Relaxed structures: Fm-3m TbAs(100) on Pm-3m Ni3Si(110)

6 cells of TbAs(100) on 6 of Ni3Si(110), with [011] along [1-12]; the film is strained by +2.8% and −3.0% in the plane and +0.3% along its normal. The learned potential PET-MAD placed the film on the substrate, for up to three pairs of terminations. DFT then relaxed up to 6 Å on each side of the interface, with the rest of the substrate held and the rest of the film rigid, and the same atoms of each slab alone.

The interface (24 As, 90 Ni, 30 Si and 24 Tb atoms), relaxed in r2SCAN+rVV10:
168
Lattice="6.9158 4.8902 0 -6.9158 9.7804 0 0 0 35.84" pbc="T T F"
Ni -0.001 0.004 7.079
Ni -3.459 4.894 7.079
Ni -0.001 4.894 7.079
Ni 3.457 4.894 7.079
Ni -3.459 9.784 7.079
Ni -0.001 9.784 7.079
Si 0 2.448 7.178
Si 3.458 2.448 7.178
Si -3.457 7.338 7.178
Si 0 7.338 7.178
Si 3.458 7.338 7.178
Si 0 12.228 7.178
Ni 1.729 1.234 8.187
Ni -1.73 3.662 8.187
Ni 1.728 3.662 8.187
Ni -1.729 6.124 8.187
Ni 1.729 6.124 8.187
Ni 5.186 6.124 8.187
Ni -5.188 8.552 8.187
Ni -1.73 8.552 8.187
Ni 1.728 8.552 8.187
Ni -1.729 11.014 8.187
Ni 1.729 11.014 8.187
Ni -1.73 13.442 8.187
Si 0.002 0.002 9.443
Si -3.456 4.892 9.443
Si 0.002 4.892 9.443
Si 3.46 4.892 9.443
Si -3.456 9.782 9.443
Si 0.002 9.782 9.443
Ni 0 2.447 9.494
Ni 3.458 2.447 9.494
Ni -3.458 7.337 9.494
Ni 0 7.337 9.494
Ni 3.457 7.337 9.494
Ni 0 12.227 9.494
Ni -1.729 3.673 10.668
Ni 1.729 3.673 10.668
Ni 5.186 3.673 10.668
Ni -1.73 6.108 10.667
Ni 1.728 6.108 10.667
Ni 5.186 6.108 10.667
Ni -5.187 8.563 10.668
Ni -1.729 8.563 10.668
Ni 1.729 8.563 10.668
Ni -5.187 10.998 10.667
Ni -1.73 10.998 10.667
Ni 1.728 10.998 10.667
Ni 0 0 11.888
Si 0 2.445 11.888
Si 3.458 2.445 11.888
Ni -3.458 4.89 11.888
Ni 0 4.89 11.888
Ni 3.458 4.89 11.888
Si -3.458 7.335 11.888
Si 0 7.335 11.888
Si 3.458 7.335 11.888
Ni -3.458 9.78 11.888
Ni 0 9.78 11.888
Si 0 12.226 11.888
Ni -1.718 3.658 13.108
Ni 1.711 3.676 13.112
Ni -1.753 6.098 13.102
Ni 1.755 6.109 13.105
Ni 5.166 6.112 13.108
Ni -5.213 8.561 13.105
Ni -1.705 8.572 13.102
Ni 1.718 8.556 13.106
Ni -5.17 10.995 13.111
Ni -1.74 11.012 13.108
Ni 1.74 11.005 13.106
Ni -1.709 13.448 13.107
Ni 0.02 2.396 14.327
Ni 3.438 2.492 14.326
Si -0.013 4.886 14.341
Si 3.465 4.89 14.34
Si 6.908 4.889 14.34
Ni -0.023 7.265 14.296
Ni -3.435 7.405 14.296
Si -3.445 9.783 14.341
Si 0.007 9.801 14.312
Si 3.451 9.758 14.312
Ni 3.451 7.379 14.371
Ni 0.007 12.18 14.371
Ni -1.634 3.638 15.549
Ni 1.747 6.099 15.538
Ni 5.17 6.119 15.539
Ni 1.593 8.537 15.536
Ni -5.206 8.569 15.538
Ni -1.824 11.031 15.548
Ni 1.866 11.022 15.536
Ni -1.713 13.441 15.538
Ni 1.679 3.67 15.566
Ni -1.828 6.1 15.553
Ni -1.63 8.569 15.553
Ni -5.138 10.999 15.565
Ni 3.497 4.865 16.749
Ni 6.875 4.913 16.749
Si -0.022 7.18 16.715
Si -3.435 7.488 16.715
Ni 3.426 9.504 16.677
Ni 0.032 10.056 16.677
Si 0.056 2.437 16.816
Si 3.4 2.451 16.815
Ni -0.05 4.962 16.82
Si 3.431 7.294 16.827
Ni -3.408 9.706 16.819
Si 0.026 12.265 16.826
Ni -2.122 6.106 17.931
Ni 1.801 6.156 17.947
Ni 5.195 6.217 17.949
Ni -5.26 8.511 17.946
Ni -1.334 8.562 17.93
Ni 1.324 8.586 17.929
Ni 2.136 10.971 17.929
Ni -1.739 13.341 17.947
Ni -1.665 3.664 17.975
Ni 1.722 3.759 17.96
Ni -5.18 10.907 17.959
Ni -1.794 11.004 17.973
As -3.463 6.105 19.947
As 0.006 8.546 19.947
As 2.322 5.205 19.992
Tb -0.494 5.674 19.993
Tb 2.969 8.132 20.03
Tb -2.965 8.977 19.992
As -5.78 9.448 19.995
Tb 0.488 11.41 20.028
As -1.168 2.765 20.059
As -2.291 11.888 20.061
Tb 1.729 2.436 20.274
Tb 5.187 4.882 20.288
As -0.585 5.692 22.929
Tb -3.457 6.105 22.912
As 2.864 8.137 22.943
Tb -0.001 8.547 22.912
As -2.873 8.959 22.928
As 0.594 11.404 22.942
Tb -1.172 2.855 22.975
Tb 2.289 5.3 22.976
Tb -5.747 9.351 22.976
Tb -2.286 11.796 22.975
As 1.729 2.435 23.052
As 5.187 4.881 23.058
As -1.153 2.843 25.847
As 2.305 5.288 25.847
As -3.458 6.103 25.847
As 0 8.548 25.847
As -5.763 9.363 25.847
As -2.305 11.808 25.847
Tb 1.729 2.435 25.879
Tb 5.187 4.88 25.879
Tb -0.576 5.695 25.879
Tb 2.882 8.14 25.879
Tb -2.881 8.956 25.879
Tb 0.577 11.401 25.879
Tb -1.156 2.845 28.668
Tb 2.302 5.29 28.668
Tb -3.461 6.105 28.668
Tb -0.003 8.55 28.668
Tb -5.766 9.365 28.668
Tb -2.308 11.81 28.668
As 1.728 2.437 28.812
As 5.186 4.882 28.812
As -0.577 5.697 28.812
As 2.881 8.142 28.812
As -2.882 8.957 28.812
As 0.576 11.402 28.812

The strained slab of Fm-3m TbAs(100) alone (24 As and 24 Tb atoms), relaxed in r2SCAN+rVV10:
48
Lattice="6.9158 4.8902 0 -6.9158 9.7804 0 0 0 22.4" pbc="T T F"
As -1.153 2.841 6.8
As 2.305 5.286 6.8
As -3.458 6.101 6.8
As 0 8.546 6.8
As -5.763 9.361 6.8
As -2.305 11.806 6.8
Tb 1.726 2.434 6.949
Tb 5.184 4.879 6.949
Tb -0.579 5.694 6.949
Tb 2.879 8.139 6.949
Tb -2.884 8.954 6.949
Tb 0.574 11.399 6.949
Tb -1.152 2.839 9.73
Tb 2.306 5.284 9.73
Tb -3.458 6.099 9.73
Tb 0 8.544 9.73
Tb -5.763 9.359 9.73
Tb -2.305 11.804 9.73
As 1.73 2.431 9.772
As 5.188 4.877 9.772
As -0.576 5.691 9.772
As 2.882 8.137 9.772
As -2.881 8.952 9.772
As 0.577 11.397 9.772
As -1.152 2.836 12.635
As 2.306 5.281 12.635
As -3.457 6.096 12.635
As 0.001 8.541 12.635
As -5.763 9.357 12.635
As -2.305 11.802 12.635
Tb 1.73 2.429 12.667
Tb 5.188 4.874 12.667
Tb -0.575 5.689 12.667
Tb 2.883 8.134 12.667
Tb -2.881 8.949 12.667
Tb 0.577 11.394 12.667
Tb -1.155 2.839 15.455
Tb 2.303 5.284 15.455
Tb -3.46 6.099 15.455
Tb -0.002 8.544 15.455
Tb -5.766 9.359 15.455
Tb -2.308 11.804 15.455
As 1.729 2.431 15.6
As 5.187 4.876 15.6
As -0.576 5.691 15.6
As 2.882 8.136 15.6
As -2.881 8.951 15.6
As 0.577 11.396 15.6

The interface (24 As, 90 Ni, 30 Si and 24 Tb atoms), relaxed in r2SCAN+rVV10:
168
Lattice="6.9158 4.8902 0 -6.9158 9.7804 0 0 0 35.84" pbc="T T F"
Ni -1.728 4.085 6.74
Ni 1.729 4.085 6.74
Ni 5.187 4.085 6.74
Ni -5.186 8.975 6.74
Ni -1.728 8.975 6.74
Ni 1.729 8.975 6.74
Ni 0.001 2.481 7.72
Ni 3.459 2.481 7.72
Ni -3.457 7.371 7.72
Ni 0.001 7.371 7.72
Ni 3.459 7.371 7.72
Ni 0.001 12.261 7.72
Si 0.001 0.057 7.822
Si -3.457 4.947 7.822
Si 0.001 4.947 7.822
Si 3.459 4.947 7.822
Si -3.457 9.837 7.822
Si 0.001 9.837 7.822
Ni -1.73 6.068 8.849
Ni 1.728 6.068 8.849
Ni 5.186 6.068 8.849
Ni -5.187 10.958 8.849
Ni -1.73 10.958 8.849
Ni 1.728 10.958 8.849
Ni -1.729 3.602 9.016
Ni 1.729 3.602 9.016
Ni -5.187 8.492 9.016
Ni -1.729 8.492 9.016
Ni 1.729 8.492 9.016
Ni -1.729 13.383 9.016
Ni -0.001 0.012 10.182
Si 0.002 2.437 10.159
Ni -3.459 4.903 10.182
Ni -0.001 4.903 10.182
Ni 3.457 4.903 10.182
Si -3.456 7.327 10.159
Si 0.002 7.327 10.159
Si 3.46 7.327 10.159
Ni -3.459 9.793 10.182
Ni -0.001 9.793 10.182
Si -3.456 12.217 10.159
Si 0.002 12.217 10.159
Ni 1.729 1.244 11.361
Ni -1.729 3.684 11.41
Ni 1.729 3.684 11.41
Ni 5.186 3.684 11.41
Ni -1.729 6.135 11.361
Ni 1.729 6.135 11.361
Ni 5.187 6.135 11.361
Ni -5.187 8.575 11.41
Ni -1.729 8.575 11.41
Ni 1.729 8.575 11.41
Ni -1.729 11.025 11.361
Ni 1.729 11.025 11.361
Si 0 0 12.603
Ni 0 2.445 12.603
Ni 3.458 2.445 12.603
Si -3.458 4.89 12.603
Si 0 4.89 12.603
Si 3.458 4.89 12.603
Ni -3.458 7.335 12.603
Ni 0 7.335 12.603
Ni 3.458 7.335 12.603
Si -3.458 9.78 12.603
Si 0 9.78 12.603
Ni 0 12.226 12.603
Ni -1.735 3.64 13.84
Ni 1.734 3.7 13.787
Ni -1.731 6.091 13.81
Ni 5.182 6.08 13.767
Ni -5.183 8.591 13.778
Ni 1.724 8.588 13.815
Ni -1.736 10.965 13.765
Ni 1.741 1.259 13.873
Ni 1.724 6.148 13.863
Ni -1.722 8.517 13.895
Ni 1.734 11.04 13.868
Ni -1.739 13.408 13.888
Ni 0.004 0.006 15.024
Ni -0.003 4.902 15.021
Si -3.446 7.34 15.032
Si 3.435 7.348 15.012
Ni 0 9.801 15.045
Si -0.003 12.22 15.048
Si 0.024 2.454 15.06
Si 3.446 2.453 15.05
Ni -3.46 4.909 15.059
Ni 3.451 4.917 15.059
Si 0.002 7.34 15.094
Ni -3.45 9.768 15.063
Ni -5.208 8.466 16.148
Ni 1.726 3.602 16.171
Ni 5.219 6.194 16.152
Ni 1.672 8.478 16.241
Ni -1.745 11.095 16.156
Ni -1.719 3.712 16.271
Ni -1.671 6.187 16.304
Ni 5.193 3.763 16.414
Ni 1.653 6.033 16.41
Ni -5.2 10.919 16.427
Ni 1.742 10.904 16.43
Ni -1.654 8.629 16.459
Si -0.01 0.024 17.407
Si -3.337 4.947 17.408
Si -0.104 4.903 17.448
Si 3.505 4.96 17.418
Ni -3.449 7.332 17.416
Ni 3.412 7.31 17.385
Si -3.467 9.761 17.423
Si 0.023 9.791 17.441
Ni 3.437 2.481 17.474
Ni -0.016 12.218 17.487
Ni 0.048 2.522 17.555
Ni 0.021 7.301 17.839
Ni -5.208 8.732 18.442
Ni 1.769 4.077 18.454
Ni 5.219 6.068 18.464
Ni -1.751 10.805 18.451
Ni 1.885 8.928 18.598
Ni -1.874 3.691 18.701
As -3.277 5.144 20.132
Tb 1.929 1.556 20.214
Tb 5.37 3.897 20.218
As 0.255 7.74 20.229
Tb -2.663 8.111 20.233
As -0.944 2.045 20.411
Tb 3.084 7.111 20.423
Tb 0.722 10.636 20.427
Tb -0.265 4.936 20.525
As 2.506 4.332 20.576
As -5.562 8.528 20.603
As -2.138 10.893 20.621
As -2.666 8.047 23.247
As 1.923 1.554 23.294
Tb -0.942 1.949 23.312
As 5.392 4.002 23.275
As -0.384 4.826 23.341
Tb -3.261 5.217 23.295
As 3.083 7.262 23.312
Tb 0.205 7.689 23.27
As 0.79 10.523 23.311
Tb 2.526 4.384 23.354
Tb -5.556 8.5 23.358
Tb -2.121 10.925 23.367
Tb 1.933 1.552 26.229
As -0.949 1.959 26.197
Tb 5.391 3.997 26.229
As 2.509 4.404 26.197
Tb -0.373 4.812 26.229
As -3.255 5.219 26.197
Tb 3.085 7.257 26.229
As 0.203 7.664 26.197
Tb -2.678 8.072 26.229
As -5.56 8.48 26.197
Tb 0.78 10.517 26.229
As -2.102 10.925 26.197
Tb -0.952 1.962 29.017
Tb 2.506 4.407 29.017
Tb -3.258 5.222 29.017
Tb 0.2 7.667 29.017
Tb -5.563 8.482 29.017
Tb -2.105 10.927 29.017
As 1.932 1.554 29.162
As 5.39 3.999 29.162
As -0.373 4.814 29.162
As 3.085 7.259 29.162
As -2.679 8.074 29.162
As 0.779 10.519 29.162

The interface (24 As, 90 Ni, 30 Si and 24 Tb atoms), relaxed in r2SCAN+rVV10:
168
Lattice="6.9158 4.8902 0 -6.9158 9.7804 0 0 0 35.84" pbc="T T F"
Ni -1.727 3.703 6.977
Ni 1.731 3.703 6.977
Ni 5.189 3.703 6.977
Ni -1.728 6.084 6.978
Ni 1.73 6.084 6.978
Ni 5.188 6.084 6.978
Ni -5.185 8.593 6.977
Ni -1.727 8.593 6.977
Ni 1.731 8.593 6.977
Ni -5.186 10.974 6.978
Ni -1.728 10.974 6.978
Ni 1.73 10.974 6.978
Si 0.003 0.003 8.036
Si -3.455 4.893 8.036
Si 0.003 4.893 8.036
Si 3.461 4.893 8.036
Si -3.455 9.783 8.036
Si 0.003 9.783 8.036
Ni 0.001 2.448 8.118
Ni 3.458 2.448 8.118
Ni -3.457 7.338 8.118
Ni 0.001 7.338 8.118
Ni 3.458 7.338 8.118
Ni 0.001 12.229 8.118
Ni 1.729 1.224 9.338
Ni -1.728 3.669 9.34
Ni 1.729 3.669 9.34
Ni 5.187 3.669 9.34
Ni -1.729 6.115 9.338
Ni 1.729 6.115 9.338
Ni 5.187 6.115 9.338
Ni -5.186 8.559 9.34
Ni -1.728 8.559 9.34
Ni 1.729 8.559 9.34
Ni -1.729 11.005 9.338
Ni 1.729 11.005 9.338
Ni 0 0.001 10.531
Si 0.002 2.446 10.532
Si 3.46 2.446 10.532
Ni -3.458 4.891 10.531
Ni 0 4.891 10.531
Ni 3.458 4.891 10.531
Si -3.456 7.336 10.532
Si 0.002 7.337 10.532
Si 3.46 7.336 10.532
Ni -3.458 9.781 10.531
Ni 0 9.781 10.531
Si 0.002 12.227 10.532
Ni 1.729 1.223 11.751
Ni -1.729 3.668 11.751
Ni 1.729 3.668 11.751
Ni 5.187 3.668 11.751
Ni -1.729 6.113 11.751
Ni 1.729 6.113 11.751
Ni 5.187 6.113 11.751
Ni -5.187 8.558 11.751
Ni -1.729 8.558 11.751
Ni 1.729 8.558 11.751
Ni -1.729 11.003 11.751
Ni 1.729 11.003 11.751
Si 0.001 0 12.938
Si -3.454 4.896 12.93
Si -0.001 4.883 12.935
Si -3.458 9.779 12.931
Ni 0.008 2.43 12.99
Ni 3.462 2.461 12.979
Si 3.47 4.887 12.96
Ni -3.463 7.348 12.995
Ni 0.005 7.329 12.972
Ni 3.457 7.339 12.976
Si -0.01 9.781 12.963
Ni -0.003 12.208 12.974
Ni -1.717 3.664 14.175
Ni 1.728 3.657 14.213
Ni -1.73 6.117 14.179
Ni 1.742 6.098 14.194
Ni 5.176 6.131 14.218
Ni -5.224 8.548 14.205
Ni -1.712 8.54 14.21
Ni 1.721 8.563 14.194
Ni -5.152 11.003 14.2
Ni -1.751 11 14.195
Ni 1.731 11.004 14.204
Ni -1.701 13.45 14.193
Ni -3.448 4.89 15.349
Ni 0.003 0.062 15.372
Si 3.463 2.455 15.429
Ni -0.001 4.887 15.365
Ni 3.482 4.854 15.405
Si 0.034 7.336 15.379
Si 3.431 7.327 15.389
Ni -3.46 9.712 15.357
Ni -0.017 9.807 15.408
Si -0.001 12.208 15.418
Si 0.039 2.447 15.467
Si -3.495 7.327 15.475
Ni -1.751 3.608 16.622
Ni 1.77 6.074 16.639
Ni -1.699 6.157 16.629
Ni 1.708 8.594 16.64
Ni 1.73 3.702 16.727
Ni 5.13 6.125 16.733
Ni -5.271 8.543 16.708
Ni -1.668 8.526 16.715
Ni -5.102 11.015 16.696
Ni -1.802 10.994 16.66
Ni 1.734 10.969 16.708
Ni -1.65 13.436 16.659
Si -0.003 0.092 17.639
Si -3.326 4.917 17.612
Si -0.138 4.856 17.639
Si -3.451 9.675 17.609
Si 3.522 4.906 17.747
Si -0.054 9.729 17.754
Ni 0.147 7.254 17.908
Ni 3.327 7.408 17.934
Ni -0.025 12.054 17.939
Ni 0.017 2.445 17.966
Ni 3.49 2.585 17.962
Ni -3.469 7.322 17.982
As 1.762 7.279 19.81
As 0.636 1.553 20.133
As 4.074 3.956 20.066
Tb 1.203 4.401 20.135
Tb 4.745 6.884 20.139
As -0.521 10.588 20.082
Tb -1.203 7.648 20.154
As -3.998 8.093 20.188
Tb 2.357 10.139 20.155
As -1.676 4.823 20.281
Tb -3.413 10.919 20.34
Tb 0.071 13.399 20.337
As 4.645 6.846 23.048
Tb 1.781 7.266 23.014
Tb 0.618 1.58 23.077
Tb 4.069 4.019 23.072
As 1.213 4.42 23.055
Tb -1.672 4.82 23.07
As -1.08 7.685 23.056
Tb -3.972 8.062 23.084
As 2.353 10.108 23.064
Tb -0.504 10.513 23.077
As -3.404 10.937 23.126
As 0.051 13.38 23.125
As 0.629 1.56 25.953
As 4.087 4.005 25.953
Tb 1.206 4.413 25.985
As -1.676 4.82 25.953
Tb 4.664 6.858 25.985
As 1.782 7.265 25.953
Tb -1.099 7.673 25.985
As -3.981 8.08 25.953
Tb 2.359 10.118 25.985
As -0.523 10.525 25.953
Tb -3.405 10.933 25.985
Tb 0.053 13.378 25.985
Tb 0.626 1.562 28.773
Tb 4.084 4.007 28.773
Tb -1.679 4.823 28.773
Tb 1.779 7.268 28.773
Tb -3.984 8.083 28.773
Tb -0.526 10.528 28.773
As 1.205 4.415 28.918
As 4.663 6.86 28.918
As -1.1 7.675 28.918
As 2.358 10.12 28.918
As -3.405 10.935 28.918
As 0.053 13.38 28.918
